Relaxed structures from a DFT study of B on Si's site at the C core of the basal 90° Shockley partial in SiC (P63mc)

They can include metastable forms and reference structures, such as a clean host or a free molecule. Learned potentials proposed many of the starting structures, and made any amorphous part.

The defect in the dipole's cell (BC448Si447, charge -1), relaxed in r2SCAN:
896
Lattice="19.5527 -20.1928 -1.5565 17.7566 20.1928 1.5522 0 0 12.3107" pbc="T T T"
C 8.892 -5.5 -0.062
C 17.579 -17.965 -0.013
Si 19.371 -17.342 -0.008
C 19.455 -15.449 -0.01
Si 15.939 -14.794 -0.011
Si 21.245 -14.824 -0.011
C 15.97 -12.904 -0.011
C 21.284 -12.921 -0.013
Si 14.205 -12.272 -0.012
Si 19.512 -12.287 -0.012
Si 24.855 -12.312 -0.02
C 14.204 -10.4 -0.013
C 19.52 -10.395 -0.012
C 24.866 -10.399 -0.014
Si 12.428 -9.785 -0.014
Si 17.741 -9.763 -0.011
Si 23.084 -9.756 -0.012
Si 28.434 -9.764 -0.017
C 12.411 -7.913 -0.018
C 17.719 -7.871 -0.011
C 23.076 -7.845 -0.01
C 28.442 -7.833 -0.009
Si 8.885 -7.347 -0.035
Si 14.169 -7.275 -0.013
Si 19.488 -7.239 -0.01
Si 24.858 -7.199 -0.009
Si 30.235 -7.208 -0.017
C 14.127 -5.401 -0.011
C 19.434 -5.35 -0.009
C 24.829 -5.286 -0.004
C 30.261 -5.289 -0.021
Si 10.648 -4.871 -0.023
Si 5.412 -4.81 -0.02
Si 15.87 -4.742 -0.008
Si 21.198 -4.705 -0.01
Si 32.082 -4.691 -0.011
Si 26.618 -4.619 0.031
C 10.66 -3.045 -0.018
C 5.493 -2.925 -0.016
C 15.77 -2.855 -0.002
C 21.083 -2.81 -0.013
C 32.164 -2.784 -0.016
Si 3.794 -2.238 0.012
Si 13.98 -2.246 -0.005
Si 19.259 -2.196 -0.009
Si 24.639 -2.116 0.011
Si 30.375 -2.108 -0.029
C 13.779 -0.365 0.02
C 19.048 -0.312 -0.007
C 36.012 -0.304 -0.005
Si 11.978 0.222 0.024
C 26.563 -2.684 0.091
C 4.056 -0.346 0.073
Si 5.939 0.242 0.124
Si 27.167 0.537 0.371
Si 9.412 0.199 1.195
C 8.076 -3.025 1.364
Si 25.076 0.535 1.403
C 8.968 2.094 1.414
C 20.232 -17.98 1.534
C 22.12 -15.466 1.53
C 16.806 -15.432 1.527
Si 23.923 -14.853 1.522
Si 18.585 -14.808 1.527
C 13.326 -12.881 1.528
C 18.623 -12.912 1.527
C 23.954 -12.94 1.521
Si 16.856 -12.279 1.527
Si 22.18 -12.296 1.525
C 11.549 -10.408 1.527
C 16.859 -10.396 1.526
C 22.191 -10.394 1.527
C 27.54 -10.41 1.522
Si 9.773 -9.803 1.524
Si 15.083 -9.772 1.527
Si 20.408 -9.761 1.528
Si 25.761 -9.756 1.525
C 9.765 -7.94 1.512
C 15.061 -7.89 1.525
C 20.39 -7.861 1.529
C 25.762 -7.833 1.529
Si 11.529 -7.317 1.526
Si 16.822 -7.253 1.528
Si 22.166 -7.225 1.529
Si 27.549 -7.19 1.534
C 6.259 -5.455 1.517
C 11.508 -5.458 1.528
C 16.771 -5.369 1.53
C 22.118 -5.33 1.53
C 27.557 -5.269 1.546
Si 8.034 -4.871 1.458
Si 13.24 -4.779 1.528
Si 18.523 -4.724 1.53
Si 23.89 -4.676 1.533
Si 29.385 -4.657 1.532
C 2.89 -2.871 1.543
C 13.168 -2.893 1.539
C 18.41 -2.832 1.532
C 23.774 -2.781 1.535
C 29.455 -2.759 1.533
Si 6.38 -2.356 1.529
Si 11.396 -2.3 1.519
Si 16.604 -2.214 1.538
Si 21.934 -2.174 1.531
Si 33.118 -2.174 1.527
C 21.689 -0.292 1.528
C 33.361 -0.281 1.501
Si 19.886 0.328 1.536
Si 35.163 0.336 1.525
Si 29.926 0.395 1.524
C 14.381 2.178 1.547
C 19.723 2.221 1.539
Si 10.757 2.75 1.508
Si 5.187 2.794 1.545
Si 16.149 2.819 1.542
Si 21.466 2.864 1.538
Si 31.858 2.894 1.544
C 5.25 4.697 1.536
C 10.689 4.656 1.528
C 16.067 4.712 1.54
C 21.395 4.749 1.544
C 31.921 4.78 1.543
Si 7.061 5.303 1.507
Si 12.47 5.31 1.536
Si 17.835 5.353 1.541
Si 28.425 5.459 1.548
C 7.079 7.228 1.526
C 12.444 7.224 1.539
C 17.798 7.25 1.542
C 23.118 7.283 1.547
C 28.426 7.323 1.543
Si 10.655 7.847 1.535
Si 16.012 7.867 1.541
Si 21.341 7.887 1.544
Si 26.651 7.918 1.548
C 10.658 9.769 1.54
C 16.007 9.763 1.543
C 21.329 9.765 1.542
C 26.644 9.778 1.539
Si 14.229 10.399 1.542
Si 19.558 10.395 1.543
Si 24.868 10.386 1.54
C 14.252 12.307 1.546
C 19.573 12.287 1.545
C 24.867 12.252 1.536
Si 16.041 12.928 1.546
Si 21.349 12.9 1.542
C 16.097 14.823 1.549
C 21.391 14.781 1.544
Si 17.894 15.449 1.55
Si 27.661 -2.093 1.607
C 11.16 -0.415 1.584
C 1.346 -0.317 1.552
C 16.387 -0.33 1.555
Si 3.156 0.302 1.569
Si 14.56 0.284 1.573
C 3.354 2.194 1.552
C 30.083 2.288 1.558
C 24.91 2.387 1.551
Si 26.661 2.992 1.602
C 26.665 4.847 1.573
Si 23.145 5.404 1.55
C 18.006 17.346 1.556
Si 16.258 17.994 1.553
C 28.155 -0.239 1.737
C 6.75 -0.521 1.763
C 8.285 -0.524 2.479
Si 8.814 -2.353 2.908
Si 8.884 -7.334 3.046
C 8.88 -5.476 3.022
Si 24.68 -2.12 3.043
C 24.408 -0.237 3
C 30.82 -0.249 3.015
Si 22.549 0.36 3.047
Si 7.949 2.714 2.972
C 7.956 4.64 3.026
C 17.575 -17.964 3.066
Si 19.368 -17.341 3.07
C 19.452 -15.448 3.067
Si 15.949 -14.78 3.067
Si 21.243 -14.823 3.066
C 15.976 -12.896 3.067
C 21.282 -12.92 3.064
Si 14.208 -12.274 3.068
Si 19.511 -12.287 3.066
Si 24.857 -12.314 3.058
C 14.206 -10.402 3.067
C 19.519 -10.395 3.067
C 24.867 -10.4 3.063
Si 12.431 -9.789 3.065
Si 17.74 -9.764 3.067
Si 23.085 -9.757 3.065
Si 28.433 -9.763 3.064
C 12.416 -7.922 3.06
C 17.718 -7.873 3.067
C 23.076 -7.845 3.067
C 28.442 -7.832 3.073
Si 14.171 -7.278 3.063
Si 19.487 -7.24 3.068
Si 24.858 -7.2 3.068
Si 30.235 -7.208 3.075
C 14.131 -5.404 3.064
C 19.433 -5.351 3.07
C 24.831 -5.289 3.069
C 30.263 -5.29 3.084
Si 5.413 -4.816 3.067
Si 10.62 -4.822 3.05
Si 15.871 -4.742 3.07
Si 21.197 -4.707 3.069
Si 32.088 -4.698 3.074
Si 26.621 -4.622 3.075
C 5.499 -2.939 3.076
C 10.579 -2.929 3.058
C 15.769 -2.852 3.076
C 21.078 -2.815 3.069
C 32.183 -2.803 3.079
C 26.571 -2.688 3.078
Si 3.79 -2.247 3.082
Si 13.976 -2.244 3.083
Si 19.259 -2.198 3.072
Si 30.413 -2.112 3.07
C 13.699 -0.364 3.136
C 3.976 -0.349 3.112
C 19.043 -0.315 3.07
C 36.001 -0.302 3.076
Si 0.506 0.321 3.094
Si 17.24 0.311 3.082
Si 32.564 0.361 3.052
C 6.07 2.131 3.069
C 11.663 2.121 3.084
C 17.069 2.205 3.079
C 22.353 2.247 3.08
C 32.71 2.255 3.077
C 27.526 2.377 3.148
Si 2.49 2.83 3.094
Si 13.452 2.779 3.086
Si 18.821 2.842 3.077
Si 24.069 2.93 3.1
Si 34.486 2.871 3.077
Si 29.276 2.999 3.093
C 13.377 4.68 3.078
C 18.74 4.73 3.079
C 24.03 4.801 3.1
C 29.3 4.852 3.083
Si 9.762 5.274 3.063
Si 15.156 5.332 3.08
Si 20.498 5.373 3.081
Si 25.782 5.446 3.107
Si 31.07 5.438 3.082
C 9.759 7.206 3.074
C 15.122 7.238 3.081
C 20.463 7.262 3.082
C 25.77 7.312 3.091
Si 7.98 7.859 3.069
Si 13.332 7.856 3.08
Si 18.682 7.877 3.081
Si 23.993 7.905 3.086
Si 29.31 7.922 3.082
C 13.332 9.766 3.082
C 18.672 9.765 3.082
C 23.984 9.771 3.08
Si 11.553 10.415 3.08
Si 16.898 10.397 3.082
Si 22.212 10.391 3.081
C 11.569 12.341 3.084
C 16.919 12.297 3.084
C 22.218 12.271 3.081
Si 13.367 12.949 3.084
Si 18.701 12.917 3.084
Si 23.992 12.871 3.074
C 18.755 14.807 3.087
C 13.412 14.85 3.085
Si 20.542 15.428 3.086
Si 15.223 15.466 3.087
C 15.329 17.365 3.089
Si 18.914 17.979 3.096
Si 5.773 0.24 3.15
Si 11.82 0.219 3.185
Si 27.875 0.564 3.443
Si 8.352 0.213 4.309
C 8.064 -3.002 4.502
Si 29.969 0.54 4.473
C 8.799 2.082 4.506
C 20.231 -17.978 4.608
Si 22.039 -17.36 4.611
C 22.119 -15.464 4.604
C 16.804 -15.434 4.606
Si 23.922 -14.851 4.597
Si 18.584 -14.809 4.607
C 13.322 -12.888 4.607
C 18.622 -12.912 4.606
C 23.954 -12.939 4.597
Si 16.856 -12.279 4.607
Si 22.179 -12.296 4.602
C 11.55 -10.408 4.604
C 16.859 -10.396 4.607
C 22.191 -10.394 4.604
C 27.539 -10.412 4.599
Si 9.773 -9.804 4.599
Si 15.083 -9.77 4.605
Si 20.409 -9.76 4.605
Si 25.762 -9.756 4.603
C 9.766 -7.942 4.585
C 15.061 -7.888 4.604
C 20.392 -7.859 4.606
C 25.761 -7.831 4.607
Si 11.528 -7.314 4.591
Si 16.822 -7.252 4.606
Si 22.169 -7.223 4.607
Si 27.544 -7.181 4.613
C 6.26 -5.46 4.599
C 11.506 -5.451 4.586
C 16.77 -5.369 4.608
C 22.124 -5.325 4.608
C 27.534 -5.245 4.625
Si 8.026 -4.861 4.559
Si 13.247 -4.791 4.604
Si 18.523 -4.724 4.609
Si 23.902 -4.669 4.606
Si 29.339 -4.606 4.609
C 2.893 -2.865 4.622
C 13.183 -2.915 4.613
C 18.409 -2.833 4.611
C 23.808 -2.766 4.598
C 29.337 -2.631 4.605
Si 11.416 -2.355 4.635
Si 6.383 -2.297 4.613
Si 16.606 -2.214 4.616
Si 21.946 -2.172 4.602
Si 33.129 -2.175 4.609
C 1.361 -0.317 4.642
C 16.404 -0.33 4.621
C 21.691 -0.293 4.578
C 33.361 -0.282 4.607
Si 14.589 0.287 4.64
Si 19.886 0.328 4.6
Si 35.16 0.337 4.618
Si 25.116 0.387 4.599
C 3.369 2.188 4.636
C 14.398 2.181 4.619
C 19.719 2.22 4.615
C 24.957 2.285 4.632
C 30.141 2.391 4.621
Si 10.69 2.68 4.601
Si 5.207 2.78 4.63
Si 16.158 2.822 4.619
Si 21.459 2.865 4.616
Si 31.891 2.937 4.618
C 10.656 4.618 4.609
C 5.257 4.687 4.616
C 16.072 4.714 4.618
C 21.393 4.751 4.62
C 26.662 4.834 4.649
C 31.94 4.809 4.619
Si 7.068 5.29 4.589
Si 12.453 5.291 4.615
Si 17.838 5.355 4.619
Si 23.139 5.417 4.627
Si 28.425 5.449 4.631
C 7.081 7.22 4.604
C 12.436 7.214 4.616
C 17.8 7.251 4.62
C 23.115 7.291 4.624
C 28.426 7.317 4.623
Si 10.653 7.849 4.614
Si 16.013 7.868 4.619
Si 21.339 7.89 4.622
Si 26.651 7.917 4.627
C 10.658 9.77 4.618
C 16.007 9.764 4.62
C 21.328 9.767 4.62
C 26.644 9.776 4.617
Si 14.229 10.401 4.62
Si 19.557 10.396 4.621
Si 24.869 10.387 4.618
C 14.251 12.31 4.623
C 19.572 12.286 4.623
C 24.868 12.257 4.613
Si 16.041 12.929 4.623
Si 21.348 12.899 4.621
C 16.096 14.824 4.626
C 21.391 14.779 4.623
Si 17.893 15.45 4.627
C 18.005 17.349 4.633
Si 16.255 17.994 4.63
Si 27.379 -2.064 4.673
C 6.598 -0.402 4.692
Si 3.184 0.297 4.669
Si 26.667 2.973 4.675
C 26.893 -0.232 4.798
C 11.033 -0.528 4.854
C 9.492 -0.548 5.541
Si 8.982 -2.376 5.981
C 17.579 -17.965 6.142
Si 19.371 -17.342 6.147
C 19.455 -15.449 6.145
Si 15.939 -14.794 6.144
Si 21.245 -14.824 6.144
C 15.97 -12.904 6.144
C 21.283 -12.921 6.142
Si 14.205 -12.272 6.144
Si 19.512 -12.287 6.144
Si 24.855 -12.312 6.136
C 14.204 -10.4 6.143
C 19.52 -10.395 6.144
C 24.866 -10.399 6.141
Si 12.428 -9.786 6.142
Si 17.741 -9.763 6.144
Si 23.084 -9.756 6.143
Si 28.434 -9.765 6.139
C 12.411 -7.914 6.137
C 17.719 -7.871 6.145
C 23.076 -7.845 6.145
C 28.442 -7.833 6.146
Si 8.886 -7.346 6.122
Si 14.169 -7.276 6.144
Si 19.488 -7.239 6.146
Si 24.858 -7.199 6.146
Si 30.235 -7.208 6.138
C 8.893 -5.498 6.095
C 14.128 -5.402 6.148
C 19.435 -5.35 6.147
C 30.261 -5.289 6.134
Si 10.649 -4.87 6.144
Si 5.412 -4.81 6.136
Si 15.871 -4.743 6.149
Si 21.199 -4.705 6.146
Si 32.082 -4.691 6.144
C 5.492 -2.925 6.139
C 21.084 -2.811 6.143
C 32.164 -2.784 6.139
Si 19.261 -2.196 6.149
Si 30.375 -2.108 6.127
C 24.231 -0.261 6.103
C 36.012 -0.304 6.15
C 30.642 -0.216 6.079
Si 22.486 0.35 6.128
Si 32.497 0.371 6.125
C 11.692 2.124 6.137
Si 7.962 2.716 6.098
C 7.96 4.642 6.127
Si 9.765 5.27 6.149
Si 7.981 7.857 6.147
C 24.829 -5.286 6.152
Si 26.618 -4.619 6.186
C 10.661 -3.039 6.163
C 15.772 -2.855 6.154
C 26.563 -2.684 6.246
Si 3.794 -2.237 6.168
Si 13.984 -2.247 6.161
Si 24.639 -2.116 6.167
C 13.786 -0.364 6.179
C 4.056 -0.346 6.228
C 19.052 -0.312 6.151
Si 0.501 0.322 6.168
Si 17.231 0.31 6.167
C 6.101 2.14 6.186
C 17.067 2.204 6.16
C 22.344 2.246 6.151
C 32.698 2.257 6.155
C 27.514 2.354 6.227
Si 13.464 2.79 6.153
Si 18.821 2.839 6.157
Si 24.063 2.934 6.154
Si 29.267 2.947 6.176
Si 34.482 2.868 6.158
C 13.383 4.687 6.153
C 18.74 4.728 6.158
C 24.027 4.803 6.159
C 29.293 4.82 6.169
Si 15.158 5.334 6.156
Si 20.498 5.372 6.16
Si 25.781 5.444 6.181
Si 31.063 5.427 6.16
C 9.76 7.205 6.152
C 15.124 7.239 6.157
C 20.463 7.262 6.16
C 25.769 7.31 6.167
Si 13.333 7.854 6.156
Si 18.682 7.876 6.16
Si 23.993 7.904 6.163
Si 29.31 7.923 6.16
C 13.334 9.763 6.158
C 18.672 9.764 6.16
C 23.984 9.771 6.158
Si 11.555 10.41 6.158
Si 16.898 10.397 6.16
Si 22.212 10.391 6.159
C 11.575 12.33 6.162
C 16.919 12.297 6.162
C 22.218 12.271 6.158
Si 13.369 12.946 6.164
Si 18.701 12.918 6.162
Si 23.994 12.869 6.154
C 13.418 14.847 6.167
C 18.755 14.809 6.165
Si 20.542 15.431 6.164
Si 15.226 15.465 6.166
C 15.335 17.363 6.17
Si 18.916 17.98 6.176
Si 5.94 0.243 6.283
Si 11.992 0.232 6.261
Si 27.168 0.537 6.526
Si 9.448 0.209 7.401
C 8.073 -3.026 7.522
Si 8.033 -4.871 7.616
Si 25.076 0.535 7.558
C 8.969 2.095 7.575
C 20.232 -17.98 7.689
C 22.12 -15.466 7.685
C 16.806 -15.432 7.683
Si 23.922 -14.853 7.677
Si 18.585 -14.808 7.683
C 13.326 -12.882 7.683
C 18.623 -12.912 7.682
C 23.954 -12.94 7.677
Si 16.856 -12.279 7.682
Si 22.18 -12.296 7.681
C 11.549 -10.409 7.682
C 16.859 -10.397 7.682
C 22.191 -10.394 7.682
C 27.54 -10.411 7.677
Si 9.773 -9.803 7.679
Si 15.083 -9.772 7.682
Si 20.408 -9.761 7.683
Si 25.762 -9.757 7.68
C 9.765 -7.941 7.667
C 15.062 -7.891 7.681
C 20.391 -7.861 7.684
C 25.762 -7.833 7.684
Si 11.53 -7.317 7.682
Si 16.821 -7.251 7.684
Si 22.166 -7.225 7.684
Si 27.549 -7.19 7.689
C 6.258 -5.455 7.673
C 11.51 -5.461 7.687
C 16.77 -5.368 7.687
C 22.118 -5.331 7.686
C 27.557 -5.269 7.702
Si 13.239 -4.773 7.687
Si 18.523 -4.723 7.686
Si 23.89 -4.676 7.688
Si 29.385 -4.657 7.688
C 2.89 -2.871 7.698
C 13.166 -2.89 7.697
C 18.409 -2.832 7.688
C 23.774 -2.782 7.69
C 29.455 -2.759 7.688
Si 6.377 -2.356 7.685
Si 11.405 -2.258 7.707
Si 16.602 -2.211 7.698
Si 21.935 -2.174 7.687
Si 33.118 -2.174 7.683
C 1.345 -0.317 7.707
C 16.384 -0.33 7.712
C 21.69 -0.292 7.684
C 33.361 -0.281 7.656
Si 3.155 0.302 7.724
Si 19.887 0.328 7.694
Si 35.163 0.336 7.68
Si 29.926 0.395 7.679
C 3.353 2.194 7.707
C 14.383 2.177 7.699
C 19.723 2.221 7.695
C 30.083 2.288 7.714
C 24.91 2.387 7.706
Si 10.772 2.725 7.691
Si 5.186 2.794 7.701
Si 16.146 2.816 7.699
Si 21.466 2.864 7.694
Si 31.858 2.894 7.699
C 10.692 4.645 7.689
C 5.249 4.697 7.691
C 16.067 4.71 7.696
C 21.395 4.749 7.7
C 26.665 4.847 7.729
C 31.921 4.78 7.699
Si 7.061 5.303 7.665
Si 12.469 5.303 7.696
Si 17.834 5.352 7.697
Si 23.145 5.404 7.706
Si 28.425 5.459 7.703
C 7.078 7.228 7.682
C 12.444 7.221 7.695
C 17.798 7.249 7.698
C 23.119 7.283 7.702
C 28.426 7.323 7.698
Si 10.656 7.847 7.693
Si 16.011 7.865 7.698
Si 21.341 7.887 7.699
Si 26.651 7.918 7.703
C 10.658 9.769 7.696
C 16.007 9.762 7.699
C 21.329 9.765 7.698
C 26.644 9.778 7.694
Si 14.229 10.398 7.699
Si 19.558 10.395 7.699
Si 24.868 10.386 7.696
C 14.252 12.307 7.702
C 19.573 12.287 7.7
C 24.868 12.253 7.691
Si 16.041 12.928 7.702
Si 21.349 12.9 7.698
C 16.097 14.823 7.705
C 21.391 14.781 7.699
Si 17.893 15.449 7.705
C 18.006 17.346 7.711
Si 16.258 17.994 7.708
Si 27.661 -2.093 7.763
C 11.206 -0.359 7.841
Si 14.543 0.282 7.752
Si 26.661 2.992 7.757
C 6.75 -0.522 7.916
C 28.155 -0.239 7.892
C 8.278 -0.526 8.632
Si 8.816 -2.351 9.065
Si 7.95 2.713 9.127
C 17.575 -17.964 9.222
Si 19.368 -17.341 9.225
C 19.452 -15.448 9.223
Si 15.949 -14.781 9.222
Si 21.242 -14.823 9.222
C 15.977 -12.896 9.222
C 21.282 -12.92 9.22
Si 14.208 -12.274 9.224
Si 19.511 -12.287 9.222
Si 24.857 -12.314 9.213
C 14.206 -10.403 9.222
C 19.519 -10.395 9.222
C 24.867 -10.4 9.219
Si 12.431 -9.79 9.22
Si 17.74 -9.764 9.222
Si 23.085 -9.757 9.221
Si 28.434 -9.764 9.219
C 12.418 -7.924 9.215
C 17.718 -7.873 9.223
C 23.076 -7.845 9.223
C 28.442 -7.832 9.229
Si 8.884 -7.334 9.202
Si 14.171 -7.276 9.219
Si 19.487 -7.24 9.223
Si 24.858 -7.201 9.223
Si 30.235 -7.208 9.23
C 8.88 -5.477 9.177
C 14.13 -5.403 9.219
C 19.433 -5.351 9.225
C 24.831 -5.29 9.224
C 30.263 -5.29 9.239
Si 5.412 -4.816 9.222
Si 10.621 -4.817 9.205
Si 15.866 -4.735 9.225
Si 21.196 -4.707 9.225
Si 32.088 -4.698 9.23
Si 26.621 -4.622 9.231
C 5.497 -2.94 9.23
C 10.576 -2.932 9.212
C 15.76 -2.844 9.231
C 21.078 -2.815 9.225
C 32.183 -2.803 9.234
C 26.571 -2.689 9.233
Si 3.788 -2.247 9.237
Si 13.957 -2.206 9.238
Si 19.257 -2.197 9.228
Si 24.68 -2.12 9.199
Si 30.413 -2.112 9.225
C 19.041 -0.314 9.226
C 36.001 -0.302 9.231
C 24.408 -0.237 9.155
C 30.82 -0.249 9.17
Si 0.506 0.321 9.249
B 11.838 0.253 9.246
Si 17.234 0.309 9.238
Si 22.55 0.36 9.203
Si 32.564 0.361 9.208
C 11.676 2.003 9.228
C 6.068 2.131 9.223
C 17.068 2.204 9.235
C 22.353 2.247 9.235
C 32.71 2.255 9.232
Si 13.426 2.737 9.24
Si 2.49 2.829 9.249
Si 18.819 2.841 9.232
Si 34.486 2.871 9.232
Si 29.276 2.999 9.248
C 7.955 4.639 9.182
C 13.371 4.661 9.233
C 18.74 4.729 9.235
C 29.3 4.851 9.238
Si 9.766 5.264 9.22
Si 15.148 5.321 9.236
Si 20.498 5.373 9.237
Si 31.07 5.438 9.237
C 9.759 7.202 9.229
C 15.12 7.232 9.236
C 20.463 7.262 9.237
C 25.77 7.312 9.246
Si 7.981 7.857 9.224
Si 13.332 7.853 9.236
Si 18.682 7.876 9.236
Si 23.994 7.905 9.241
Si 29.31 7.921 9.238
C 13.332 9.764 9.238
C 18.672 9.764 9.237
C 23.984 9.771 9.235
Si 11.553 10.415 9.236
Si 16.898 10.397 9.237
Si 22.212 10.391 9.236
C 11.569 12.341 9.24
C 16.919 12.296 9.24
C 22.218 12.271 9.236
Si 13.367 12.948 9.239
Si 18.701 12.917 9.24
Si 23.992 12.871 9.23
C 18.755 14.807 9.243
C 13.412 14.85 9.241
Si 20.541 15.428 9.241
Si 15.223 15.466 9.243
C 15.329 17.365 9.244
C 3.974 -0.35 9.266
C 13.622 -0.334 9.278
Si 5.771 0.24 9.304
C 27.526 2.377 9.304
Si 24.069 2.93 9.256
C 24.03 4.801 9.256
Si 25.782 5.446 9.262
Si 18.914 17.979 9.251
Si 27.875 0.564 9.599
Si 8.351 0.209 10.449
Si 29.969 0.54 10.628
C 9.766 -7.943 10.74
Si 11.528 -7.314 10.745
C 11.507 -5.455 10.737
Si 8.024 -4.862 10.713
C 8.059 -3.005 10.654
C 21.69 -0.293 10.734
C 8.795 2.074 10.657
Si 10.705 2.623 10.725
Si 7.068 5.289 10.742
C 20.231 -17.978 10.763
Si 22.04 -17.36 10.767
C 22.119 -15.464 10.759
C 16.804 -15.434 10.762
Si 23.922 -14.851 10.752
Si 18.584 -14.809 10.763
C 13.322 -12.888 10.762
C 18.622 -12.913 10.761
C 23.954 -12.939 10.752
Si 16.856 -12.279 10.762
Si 22.179 -12.296 10.758
C 11.55 -10.409 10.759
C 16.859 -10.396 10.762
C 22.191 -10.394 10.76
C 27.54 -10.413 10.754
Si 9.773 -9.804 10.754
Si 15.083 -9.77 10.76
Si 20.409 -9.76 10.761
Si 25.762 -9.756 10.758
C 15.061 -7.888 10.759
C 20.392 -7.859 10.762
C 25.761 -7.831 10.763
Si 16.821 -7.251 10.761
Si 22.169 -7.222 10.762
Si 27.544 -7.181 10.768
C 6.259 -5.461 10.754
C 16.768 -5.368 10.762
C 22.124 -5.325 10.763
C 27.534 -5.245 10.78
Si 13.243 -4.782 10.755
Si 18.521 -4.723 10.764
Si 23.902 -4.669 10.761
Si 29.339 -4.606 10.764
C 2.892 -2.865 10.778
C 13.176 -2.908 10.763
C 18.407 -2.832 10.766
C 23.808 -2.766 10.753
C 29.337 -2.631 10.761
Si 6.381 -2.296 10.766
Si 11.414 -2.309 10.766
Si 16.6 -2.211 10.767
Si 21.946 -2.172 10.757
Si 33.129 -2.175 10.765
Si 27.379 -2.064 10.829
C 6.593 -0.403 10.844
C 1.36 -0.317 10.797
C 16.387 -0.329 10.771
C 33.361 -0.282 10.762
Si 3.183 0.297 10.823
Si 14.55 0.284 10.767
Si 19.885 0.327 10.755
Si 35.16 0.337 10.773
Si 25.116 0.387 10.754
C 3.368 2.188 10.791
C 14.394 2.179 10.776
C 19.718 2.22 10.77
C 24.957 2.285 10.787
C 30.141 2.391 10.777
Si 5.206 2.779 10.784
Si 16.151 2.818 10.772
Si 21.459 2.864 10.771
Si 31.891 2.937 10.773
Si 26.667 2.973 10.831
C 10.66 4.593 10.756
C 5.256 4.686 10.771
C 16.07 4.711 10.773
C 21.393 4.751 10.775
C 26.662 4.834 10.804
C 31.94 4.809 10.774
Si 12.45 5.279 10.765
Si 17.836 5.353 10.773
Si 23.139 5.417 10.782
Si 28.425 5.449 10.787
C 7.08 7.22 10.759
C 12.435 7.208 10.771
C 17.799 7.25 10.775
C 23.115 7.291 10.779
C 28.426 7.316 10.779
Si 10.654 7.846 10.768
Si 16.011 7.865 10.773
Si 21.338 7.89 10.777
Si 26.651 7.916 10.782
C 10.658 9.769 10.773
C 16.007 9.763 10.775
C 21.328 9.767 10.775
C 26.644 9.776 10.772
Si 14.229 10.401 10.775
Si 19.557 10.396 10.776
Si 24.869 10.387 10.773
C 14.251 12.31 10.778
C 19.572 12.286 10.778
C 24.868 12.256 10.768
Si 16.041 12.929 10.778
Si 21.348 12.898 10.776
C 16.096 14.824 10.781
C 21.39 14.779 10.778
Si 17.893 15.45 10.782
C 18.005 17.349 10.789
Si 16.255 17.994 10.786
C 11.046 -0.502 10.931
C 26.893 -0.232 10.954
C 9.484 -0.55 11.668
Si 8.983 -2.375 12.123
C 30.642 -0.216 12.235
Si 7.961 2.716 12.243
C 24.231 -0.261 12.258
Si 0.501 0.322 12.324
Si 17.225 0.31 12.312
Si 22.486 0.351 12.283
Si 32.497 0.371 12.28
C 6.1 2.139 12.34
C 11.69 2.118 12.295
C 17.065 2.203 12.314
C 22.344 2.246 12.306
C 32.698 2.257 12.311
Si 13.46 2.786 12.302
Si 18.819 2.838 12.312
Si 24.063 2.934 12.309
Si 29.267 2.947 12.331
Si 34.482 2.868 12.314
C 7.96 4.641 12.279
C 13.382 4.685 12.309
C 18.74 4.728 12.313
C 24.027 4.803 12.314
C 29.293 4.82 12.324
Si 9.767 5.265 12.29
Si 15.157 5.333 12.309
Si 20.498 5.371 12.315
Si 25.781 5.444 12.336
Si 31.063 5.426 12.315
C 9.761 7.202 12.304
C 15.124 7.238 12.312
C 20.463 7.261 12.315
C 25.769 7.31 12.323
Si 7.981 7.856 12.3
Si 13.333 7.853 12.308
Si 18.682 7.876 12.314
Si 23.993 7.904 12.318
Si 29.31 7.923 12.315
C 13.334 9.762 12.312
C 18.672 9.764 12.315
C 23.984 9.771 12.313
Si 11.555 10.41 12.313
Si 16.898 10.397 12.315
Si 22.212 10.391 12.314
C 11.575 12.33 12.318
C 16.919 12.297 12.317
C 22.218 12.27 12.314
Si 13.369 12.946 12.319
Si 18.7 12.918 12.317
Si 23.993 12.868 12.309
C 13.418 14.847 12.323
C 18.754 14.808 12.32
Si 20.542 15.43 12.32
Si 15.226 15.465 12.321
C 15.336 17.363 12.325
Si 18.916 17.98 12.331
C 27.514 2.354 12.382
